Relaxed surfaces of ZrSe2 (P63/mmc)

Miller indices refer to the conventional cell with roughly a = 7.6 Å, c = 13.4 Å. A slab's termination, or an adsorbate's site, needn't be the most stable one. Unless it was free, the lattice is the bulk crystal's, which may come from another functional.

A (10-11) slab (32 Se and 16 Zr atoms), relaxed in r2SCAN with the first 20 atoms held:
48
Lattice="7.642 0 0 3.821 14.6562 0 0 0 26.78" pbc="T T F"
Se 7.642 3.223 11.813
Se 3.821 3.236 11.882
Zr 1.911 1.351 12.102
Zr 5.732 1.351 12.102
Zr 7.642 8.679 12.102
Se 3.821 14.122 12.322
Se 7.642 14.136 12.391
Se 3.821 6.246 13.405
Se 7.642 6.309 13.375
Se 5.78 9.581 13.826
Se 9.504 9.581 13.826
Zr 3.821 3.77 14.562
Se 1.959 1.78 14.76
Se 5.683 1.78 14.76
Zr 1.911 7.185 15.054
Zr 5.732 7.185 15.054
Zr 7.642 14.513 15.054
Se 5.78 12.59 15.349
Se 9.504 12.59 15.349
Zr 7.642 10.6 15.546
Se 7.642 9.097 7.542
Se 5.605 12.489 7.914
Se 9.679 12.489 7.914
Se 1.784 4.879 8.666
Se 5.858 4.879 8.666
Zr 7.642 6.773 8.901
Zr 5.876 10.389 9.232
Zr 9.408 10.389 9.232
Zr 7.642 3.116 9.262
Se 1.803 1.019 9.411
Se 5.839 1.019 9.411
Zr 3.821 13.615 9.592
Se 5.724 7.899 10.446
Se 9.56 7.899 10.446
Se 3.821 11.048 10.751
Se 7.642 11.173 10.935
Se 1.908 4.759 16.293
Se 5.734 4.759 16.293
Se 7.642 8.106 16.7
Se 3.821 8.146 16.757
Se 7.642 0.234 17.715
Se 3.821 0.206 17.787
Zr 3.821 5.733 17.806
Zr 5.618 13.04 17.878
Zr 9.666 13.04 17.878
Se 7.642 11.182 18.183
Se 3.821 11.458 18.85
Se 3.821 5.44 20.137

A (0001) slab (32 Se and 16 Zr atoms), relaxed in r2SCAN:
48
Lattice="7.642 0 0 0 13.2364 0 0 0 28.0769" pbc="T T F"
Zr 0 8.871 8.099
Se 0 4.444 9.146
Se 1.9 7.742 9.151
Se 5.742 7.742 9.151
Se 3.821 10.958 9.242
Se 0 11.07 9.225
Se 1.859 1.046 9.265
Se 5.783 1.046 9.265
Se 3.821 4.491 9.3
Zr 3.821 0.111 10.61
Zr 1.97 3.238 10.593
Zr 5.672 3.238 10.593
Zr 0 6.451 10.864
Zr 1.984 10.025 10.96
Zr 5.658 10.025 10.96
Se 3.821 2.203 12.255
Se 1.876 5.497 12.326
Se 5.766 5.497 12.326
Se 0 8.793 12.272
Se 3.821 8.79 12.342
Se 0 2.307 12.364
Se 1.965 12.11 12.405
Se 5.677 12.11 12.405
Zr 0 4.385 13.915
Zr 3.821 11.003 14.162
Se 0 2.171 15.735
Se 1.856 5.492 15.672
Se 5.786 5.492 15.672
Se 3.821 8.925 15.713
Se 3.821 2.175 15.805
Se 0 8.821 15.822
Se 1.945 12.115 15.751
Se 5.697 12.115 15.751
Zr 1.837 3.407 17.117
Zr 5.805 3.407 17.117
Zr 3.821 13.069 17.213
Zr 0 6.729 17.467
Zr 1.851 9.857 17.484
Zr 5.791 9.857 17.484
Se 0 4.34 18.835
Se 1.962 7.664 18.811
Se 5.68 7.664 18.811
Se 0 11.11 18.776
Se 1.921 1.123 18.925
Se 5.721 1.123 18.925
Se 3.821 4.451 18.852
Se 3.821 11.062 18.931
Zr 3.821 2.252 19.977

A (10-11) slab (32 Se and 16 Zr atoms), relaxed in r2SCAN with the first 19 atoms held:
48
Lattice="7.642 0 0 3.821 14.6562 0 0 0 25.8258" pbc="T T F"
Zr 7.642 2.845 10.741
Zr 5.732 10.173 10.741
Zr 9.553 10.173 10.741
Se 1.862 0.922 11.036
Se 5.78 0.922 11.036
Zr 3.821 13.588 11.234
Se 5.78 7.778 11.97
Se 9.504 7.778 11.97
Se 7.642 11.049 12.421
Se 3.821 11.113 12.391
Se 7.642 3.223 13.405
Se 3.821 3.236 13.474
Zr 1.911 1.351 13.694
Zr 5.732 1.351 13.694
Zr 7.642 8.679 13.694
Se 3.821 14.122 13.914
Se 7.642 14.136 13.983
Se 3.821 6.246 14.997
Se 7.642 6.309 14.967
Se 3.821 6.068 7.165
Se 7.642 6.193 7.602
Se 3.821 2.532 7.88
Se 7.642 2.569 7.999
Zr 2.023 4.397 8.034
Zr 5.619 4.397 8.034
Zr 3.821 11.623 8.128
Se 3.821 9.269 8.895
Se 7.642 9.273 9.062
Se 5.722 12.612 9.378
Se 9.562 12.612 9.378
Zr 7.642 6.826 10.271
Se 1.885 4.781 10.558
Se 5.757 4.781 10.558
Se 5.745 9.617 15.199
Se 9.539 9.617 15.199
Zr 3.821 3.847 16.218
Se 1.995 1.66 16.329
Se 5.647 1.66 16.329
Zr 7.642 14.275 16.547
Zr 1.976 7.184 16.72
Zr 5.666 7.184 16.72
Zr 7.642 10.633 16.836
Se 5.854 12.529 17.139
Se 9.43 12.529 17.139
Se 1.954 4.809 17.762
Se 5.688 4.809 17.762
Se 3.821 8.254 18.166
Se 7.642 8.43 18.247

A (10-10) slab (32 Se and 16 Zr atoms), relaxed in r2SCAN with the first 19 atoms held:
48
Lattice="7.642 0 0 0 13.0769 0 0 0 28.2364" pbc="T T F"
Se 1.862 8.121 11.857
Se 5.78 8.121 11.857
Se 1.862 11.494 11.857
Se 5.78 11.494 11.857
Zr 0 0 12.987
Zr 0 6.538 12.987
Se 1.862 1.583 14.118
Se 5.78 1.583 14.118
Se 1.862 4.956 14.118
Se 5.78 4.956 14.118
Zr 0 3.269 15.193
Se 0 8.078 15.193
Se 3.821 8.121 15.249
Se 0 11.537 15.193
Se 3.821 11.494 15.249
Zr 1.911 0 16.296
Zr 5.732 0 16.296
Zr 1.911 6.538 16.296
Zr 5.732 6.538 16.296
Se 1.538 1.558 7.601
Se 1.538 4.981 7.601
Se 3.951 7.95 8.344
Se 3.951 11.665 8.344
Se 7.562 8.16 8.614
Se 7.562 11.455 8.614
Zr 1.828 3.269 9.474
Zr 2.006 6.712 9.46
Zr 2.006 12.904 9.46
Zr 5.637 6.678 9.759
Zr 5.637 12.937 9.759
Se 3.755 1.551 10.566
Se 3.755 4.988 10.566
Se 7.624 1.519 10.743
Se 7.624 5.02 10.743
Zr 0.04 9.808 10.767
Se 0 1.582 17.346
Se 0 4.956 17.346
Se 3.817 1.573 17.407
Se 3.817 4.966 17.407
Zr 3.821 9.808 17.392
Se 1.896 8.153 18.481
Se 5.737 8.151 18.49
Se 1.896 11.463 18.481
Se 5.737 11.464 18.49
Zr 3.816 6.624 19.433
Zr 3.816 12.991 19.433
Se 3.829 0.842 21.586
Se 3.829 5.697 21.586

A (11-22) slab (64 Se and 32 Zr atoms), relaxed in r2SCAN:
96
Lattice="13.2364 0 0 0 15.1461 0 0 0 31.4949" pbc="T T F"
Zr 3.644 0.86 7.903
Se 5.613 2.255 8.332
Se 4.528 13.742 8.314
Zr 6.715 15.036 9.537
Se 8.936 1.074 9.645
Se 2.266 1.32 9.869
Se 5.353 5.347 9.934
Se 4.259 9.015 9.892
Se 7.745 12.77 9.917
Se 1.257 12.45 9.991
Zr 4.382 3.122 10.9
Zr 3.329 6.908 11
Zr 3.287 13.965 10.977
Zr 9.733 14.102 11.014
Zr 2.318 10.304 11.097
Se 1.039 8.045 11.208
Se 12.056 0.209 11.478
Se 5.377 0.445 11.642
Se 8.767 4.289 11.606
Se 2.225 4.393 11.573
Se 10.957 11.777 11.591
Se 7.712 8.066 11.696
Se 4.465 11.861 11.82
Zr 6.805 5.768 12.291
Zr 13.091 13.081 12.435
Se 12.141 3.226 13.242
Se 5.437 3.444 13.202
Se 2.104 14.526 13.154
Se 4.418 7.062 13.295
Se 10.949 7.053 13.336
Se 8.842 14.536 13.331
Se 1.137 10.875 13.426
Se 7.705 10.924 13.389
Zr 9.943 4.765 13.844
Zr 11.049 0.931 14.032
Zr 8.815 8.341 14.015
Zr 3.257 4.795 14.123
Zr 9.882 12.086 14.173
Zr 3.281 12.253 14.311
Se 8.879 2.297 14.839
Se 7.726 6.007 14.778
Se 12.109 13.61 14.78
Se 2.231 2.424 14.934
Se 1.071 6.066 14.908
Se 11.025 9.915 15.017
Se 4.396 10.005 15.045
Se 5.464 13.622 15.039
Zr 13.23 3.767 15.684
Zr 6.612 11.24 15.81
Se 12.082 1.385 16.456
Se 11.014 5.002 16.45
Se 4.407 5.093 16.478
Se 7.689 8.941 16.587
Se 8.849 12.584 16.561
Se 5.491 1.397 16.714
Se 1.108 9 16.717
Se 2.261 12.71 16.656
Zr 9.899 2.754 17.184
Zr 3.264 2.921 17.322
Zr 9.875 10.213 17.372
Zr 2.197 6.667 17.48
Zr 4.431 14.077 17.463
Zr 3.325 10.242 17.651
Se 1.087 4.084 18.106
Se 7.755 4.132 18.069
Se 2.224 0.471 18.163
Se 11.036 7.945 18.2
Se 4.331 7.955 18.159
Se 8.722 0.482 18.34
Se 12.055 11.563 18.293
Se 5.522 11.782 18.253
Zr 6.472 1.926 19.06
Zr 0.186 9.24 19.204
Se 11.083 3.147 19.675
Se 1.094 6.941 19.799
Se 4.338 3.231 19.904
Se 8.844 10.614 19.922
Se 2.148 10.719 19.889
Se 11.996 14.563 19.853
Se 5.438 14.798 20.017
Se 7.657 6.963 20.287
Zr 8.936 4.704 20.398
Zr 3.115 0.905 20.481
Zr 9.906 1.042 20.518
Zr 9.948 8.099 20.495
Zr 11.001 11.886 20.595
Se 7.875 2.557 21.504
Se 1.127 2.238 21.578
Se 10.877 5.993 21.603
Se 11.971 9.66 21.561
Se 8.884 13.688 21.626
Se 2.318 13.934 21.85
Zr 0.096 15.118 21.958
Se 11.147 1.266 23.181
Se 12.231 12.753 23.163
Zr 10.262 14.148 23.592
